Relaxed structures from a DFT study of Al(CH3)2I adsorbed on Mo(111)

They can include metastable forms and reference structures, such as a clean host or a free molecule. Learned potentials proposed many of the starting structures, and made any amorphous part.

A slab (AlC2H6IMo84), relaxed in rev-vdW-DF2 with the first 42 atoms held:
94
Lattice="11.7814 0 0 -5.8907 10.203 0 0 0 27.5" pbc="T T F"
Mo 9.257 0.486 6
Mo 1.683 1.943 6
Mo 5.891 3.401 6
Mo -1.683 4.859 6
Mo 2.525 6.316 6
Mo 6.732 7.774 6
Mo -0.841 9.231 6
Mo 6.732 0.972 6.909
Mo -0.841 2.429 6.909
Mo 3.366 3.887 6.909
Mo 7.574 5.344 6.909
Mo 0 6.802 6.909
Mo 4.208 8.26 6.909
Mo -3.366 9.717 6.909
Mo 0 0 7.818
Mo 4.208 1.458 7.818
Mo 8.415 2.915 7.818
Mo 0.842 4.373 7.818
Mo 5.049 5.83 7.818
Mo -2.525 7.288 7.818
Mo 1.683 8.745 7.818
Mo 9.257 0.486 8.727
Mo 1.683 1.943 8.727
Mo 5.891 3.401 8.727
Mo -1.683 4.859 8.727
Mo 2.525 6.316 8.727
Mo 6.732 7.774 8.727
Mo -0.841 9.231 8.727
Mo 6.732 0.972 9.636
Mo -0.841 2.429 9.636
Mo 3.366 3.887 9.636
Mo 7.574 5.344 9.636
Mo 0 6.802 9.636
Mo 4.208 8.26 9.636
Mo -3.366 9.717 9.636
Mo 0 0 10.545
Mo 4.208 1.458 10.545
Mo 8.415 2.915 10.545
Mo 0.842 4.373 10.545
Mo 5.049 5.83 10.545
Mo -2.525 7.288 10.545
Mo 1.683 8.745 10.545
Mo 9.261 0.49 11.465
Mo 1.68 1.947 11.47
Mo 5.895 3.403 11.47
Mo -1.681 4.856 11.471
Mo 2.526 6.309 11.467
Mo 6.725 7.776 11.467
Mo -0.844 9.231 11.458
Mo 6.734 0.967 12.399
Mo -0.844 2.429 12.405
Mo 3.363 3.879 12.4
Mo 7.574 5.338 12.4
Mo -0.001 6.795 12.399
Mo 4.205 8.257 12.393
Mo -3.369 9.713 12.392
Mo -2.532 7.284 13.249
Mo 1.683 8.743 13.24
Mo 4.202 1.457 13.253
Mo 8.399 2.909 13.295
Mo 0.835 4.385 13.296
Mo 5.043 5.824 13.294
Mo -5.886 10.202 13.291
Mo -0.842 9.223 14.184
Mo 9.252 0.47 14.266
Mo 1.695 1.959 14.28
Mo 5.852 3.37 14.283
Mo -1.71 4.873 14.286
Mo 2.514 6.342 14.275
Mo 6.743 7.752 14.278
Mo 6.723 0.943 15.041
Mo -0.848 2.43 15.018
Mo 3.358 3.882 15.028
Mo 7.564 5.337 15.026
Mo -0.004 6.823 15.05
Mo 4.201 8.259 15.018
Mo -3.365 9.711 15.022
Mo 8.398 2.903 15.738
Mo 0.826 4.384 15.739
Mo 5.039 5.821 15.735
Mo 5.89 10.199 15.732
Mo 4.185 1.442 15.848
Mo -2.553 7.291 15.848
Mo 1.728 8.734 15.851
Al -0.961 9.235 16.85
C 4.361 0.786 18.024
H -1.916 6.653 18
C -2.067 7.759 18.027
H 3.308 1.138 18.096
H 5.056 1.639 18.167
H -3.11 7.986 18.318
I 1.47 8.903 18.583
H 4.512 0.151 18.912
H -1.422 8.071 18.866

A slab (AlC2H6IMo84), relaxed in rev-vdW-DF2 with the first 42 atoms held:
94
Lattice="11.7814 0 0 -5.8907 10.203 0 0 0 27.5" pbc="T T F"
Mo 9.257 0.486 6
Mo 1.683 1.943 6
Mo 5.891 3.401 6
Mo -1.683 4.859 6
Mo 2.525 6.316 6
Mo 6.732 7.774 6
Mo -0.841 9.231 6
Mo 6.732 0.972 6.909
Mo -0.841 2.429 6.909
Mo 3.366 3.887 6.909
Mo 7.574 5.344 6.909
Mo 0 6.802 6.909
Mo 4.208 8.26 6.909
Mo -3.366 9.717 6.909
Mo 0 0 7.818
Mo 4.208 1.458 7.818
Mo 8.415 2.915 7.818
Mo 0.842 4.373 7.818
Mo 5.049 5.83 7.818
Mo -2.525 7.288 7.818
Mo 1.683 8.745 7.818
Mo 9.257 0.486 8.727
Mo 1.683 1.943 8.727
Mo 5.891 3.401 8.727
Mo -1.683 4.859 8.727
Mo 2.525 6.316 8.727
Mo 6.732 7.774 8.727
Mo -0.841 9.231 8.727
Mo 6.732 0.972 9.636
Mo -0.841 2.429 9.636
Mo 3.366 3.887 9.636
Mo 7.574 5.344 9.636
Mo 0 6.802 9.636
Mo 4.208 8.26 9.636
Mo -3.366 9.717 9.636
Mo 0 0 10.545
Mo 4.208 1.458 10.545
Mo 8.415 2.915 10.545
Mo 0.842 4.373 10.545
Mo 5.049 5.83 10.545
Mo -2.525 7.288 10.545
Mo 1.683 8.745 10.545
Mo 9.257 0.486 11.469
Mo 1.682 1.941 11.472
Mo 5.887 3.401 11.466
Mo -1.681 4.851 11.461
Mo 2.526 6.314 11.468
Mo 6.723 7.777 11.464
Mo -0.837 9.236 11.465
Mo 7.57 5.339 12.333
Mo 6.737 0.974 12.403
Mo -0.843 2.42 12.359
Mo 3.358 3.888 12.405
Mo -0.005 6.799 12.391
Mo 4.207 8.254 12.398
Mo -3.365 9.706 12.391
Mo -0.003 0.006 13.304
Mo 4.202 1.455 13.299
Mo 8.415 2.92 13.307
Mo 0.83 4.365 13.301
Mo 5.056 5.825 13.303
Mo -2.541 7.282 13.253
Mo 1.673 8.741 13.3
Mo -1.69 4.875 14.189
Mo 9.246 0.493 14.263
Mo 1.673 1.952 14.262
Mo 5.885 3.38 14.26
Mo 2.522 6.303 14.276
Mo 6.744 7.783 14.259
Mo -0.858 9.216 14.261
Mo 6.737 0.977 15.035
Mo -0.856 2.423 15.038
Mo 3.346 3.889 15.037
Mo 7.585 5.346 15.034
Mo -0.03 6.784 15.031
Mo 4.211 8.256 15.023
Mo -3.362 9.694 15.035
Mo 4.206 1.45 15.741
Mo 1.678 8.732 15.737
Mo 8.381 2.977 15.811
Mo 0.816 4.41 15.793
Mo 5.076 5.815 15.758
Mo 5.898 10.155 15.76
Mo -2.535 7.321 15.875
Al 7.854 5.586 17.593
I -1.071 3.1 17.759
H -1.527 7.527 17.771
C -2.448 7.021 18.179
H -3.007 7.785 18.743
H -2.013 6.313 18.906
H 6.294 4.356 19.252
C 7.107 5.091 19.351
H 6.705 5.977 19.87
H 7.881 4.653 20.003

A slab (AlC2H6IMo84), relaxed in rev-vdW-DF2 with the first 42 atoms held:
94
Lattice="11.7814 0 0 -5.8907 10.203 0 0 0 27.5" pbc="T T F"
Mo 9.257 0.486 6
Mo 1.683 1.943 6
Mo 5.891 3.401 6
Mo -1.683 4.859 6
Mo 2.525 6.316 6
Mo 6.732 7.774 6
Mo -0.841 9.231 6
Mo 6.732 0.972 6.909
Mo -0.841 2.429 6.909
Mo 3.366 3.887 6.909
Mo 7.574 5.344 6.909
Mo 0 6.802 6.909
Mo 4.208 8.26 6.909
Mo -3.366 9.717 6.909
Mo 0 0 7.818
Mo 4.208 1.458 7.818
Mo 8.415 2.915 7.818
Mo 0.842 4.373 7.818
Mo 5.049 5.83 7.818
Mo -2.525 7.288 7.818
Mo 1.683 8.745 7.818
Mo 9.257 0.486 8.727
Mo 1.683 1.943 8.727
Mo 5.891 3.401 8.727
Mo -1.683 4.859 8.727
Mo 2.525 6.316 8.727
Mo 6.732 7.774 8.727
Mo -0.841 9.231 8.727
Mo 6.732 0.972 9.636
Mo -0.841 2.429 9.636
Mo 3.366 3.887 9.636
Mo 7.574 5.344 9.636
Mo 0 6.802 9.636
Mo 4.208 8.26 9.636
Mo -3.366 9.717 9.636
Mo 0 0 10.545
Mo 4.208 1.458 10.545
Mo 8.415 2.915 10.545
Mo 0.842 4.373 10.545
Mo 5.049 5.83 10.545
Mo -2.525 7.288 10.545
Mo 1.683 8.745 10.545
Mo 9.259 0.479 11.469
Mo 1.683 1.944 11.475
Mo 5.883 3.396 11.46
Mo -1.675 4.858 11.458
Mo 2.52 6.317 11.47
Mo 6.73 7.778 11.465
Mo -0.838 9.236 11.471
Mo 7.573 5.338 12.314
Mo 6.735 0.971 12.405
Mo -0.849 2.423 12.404
Mo 3.364 3.889 12.402
Mo -0.007 6.805 12.4
Mo 4.205 8.247 12.403
Mo -3.364 9.705 12.405
Mo 8.408 2.921 13.238
Mo 4.197 1.456 13.299
Mo 0.84 4.373 13.3
Mo 5.059 5.823 13.265
Mo -2.537 7.273 13.262
Mo 1.678 8.746 13.303
Mo 5.885 10.201 13.299
Mo 5.878 3.394 14.235
Mo -1.681 4.858 14.231
Mo 6.723 7.766 14.239
Mo 9.239 0.506 14.281
Mo 1.672 1.939 14.299
Mo 2.539 6.309 14.281
Mo -0.862 9.212 14.284
Mo 7.575 5.317 14.943
Mo 6.737 1.002 15.032
Mo -0.891 2.445 15.033
Mo 3.39 3.913 15.039
Mo -0.038 6.802 15.032
Mo 4.215 8.233 15.03
Mo -3.369 9.673 15.034
Mo 11.763 0.002 15.733
Mo 4.189 1.448 15.735
Mo 0.839 4.374 15.737
Mo 1.673 8.744 15.736
Mo 8.389 2.963 15.84
Mo 5.058 5.818 15.86
Mo -2.549 7.259 15.856
Al 7.429 5.714 17.474
H 4.877 6.834 17.902
H -3.018 8.174 17.882
C 5.516 5.971 18.223
C -3.026 7.108 18.232
H 4.892 5.06 18.303
H -1.986 6.759 18.368
I 8.219 3.394 18.663
H -3.452 7.201 19.247
H 5.782 6.24 19.261
